Relaxed surfaces of ZnMg3Te4 (I-42m)

Miller indices refer to the conventional cell with roughly a = 6.4 Å, c = 12.8 Å. A slab's termination, or an adsorbate's site, needn't be the most stable one. Unless it was free, the lattice is the bulk crystal's, which may come from another functional.

A (102) slab (12 Mg, 16 Te and 4 Zn atoms), relaxed in r2SCAN:
32
Lattice="6.385 0 0 0 18.0372 0 0 0 21.235" pbc="T T F"
Te 1.635 4.529 6.998
Te 1.661 9.129 7.032
Te 1.708 13.428 7.036
Te 1.481 18.017 7.099
Mg 2.866 2.23 7.806
Mg 2.888 6.811 7.8
Mg 2.871 15.777 7.814
Zn 2.851 11.265 7.859
Mg 0.174 4.505 9.338
Mg 0.151 9.046 9.348
Mg 0.129 13.514 9.304
Zn 0.167 18.031 9.361
Te 4.841 11.28 9.538
Te 4.992 2.179 9.566
Te 4.914 6.764 9.645
Te 4.983 15.853 9.564
Te 1.722 18.032 11.59
Te 1.799 4.579 11.669
Te 1.791 8.942 11.671
Te 1.648 13.515 11.697
Mg 3.367 2.253 11.897
Zn 3.359 6.765 11.874
Mg 3.321 11.281 11.932
Mg 3.344 15.75 11.887
Mg 6.058 4.528 13.429
Mg 6.064 9.019 13.421
Zn 6.044 13.531 13.376
Mg 6.08 17.985 13.435
Te 4.673 6.778 14.137
Te 4.828 2.23 14.237
Te 4.9 11.368 14.199
Te 4.854 15.667 14.203

A (102) slab with CO added as an adsorbate (1 C, 12 Mg, 1 O, 16 Te and 4 Zn atoms), relaxed in r2SCAN with the first 16 atoms held:
34
Lattice="6.385 0 0 0 18.0372 0 0 0 21.235" pbc="T T F"
Te 1.635 4.529 5.748
Te 1.661 9.129 5.782
Te 1.708 13.428 5.786
Te 1.481 18.017 5.849
Mg 2.866 2.23 6.556
Mg 2.888 6.811 6.55
Zn 2.851 11.265 6.609
Mg 2.871 15.777 6.564
Mg 0.174 4.505 8.088
Mg 0.151 9.046 8.098
Mg 0.129 13.514 8.054
Zn 0.167 18.031 8.111
Te 4.992 2.179 8.316
Te 4.841 11.28 8.288
Te 4.983 15.853 8.314
Te 4.914 6.764 8.395
Te 1.703 18.029 10.341
Te 1.8 4.561 10.427
Te 1.789 8.936 10.423
Te 1.648 13.526 10.454
Mg 3.377 2.222 10.644
Zn 3.353 6.752 10.624
Mg 3.353 15.772 10.632
Mg 3.313 11.283 10.68
Zn 6.038 13.524 12.128
Mg 6.049 4.523 12.18
Mg 6.057 9.009 12.167
Mg 6.229 17.978 12.379
Te 4.667 6.772 12.889
Te 4.896 11.358 12.947
Te 4.819 2.225 12.997
Te 4.843 15.659 12.959
C 1.24 17.951 14.233
O 1.827 17.93 15.19
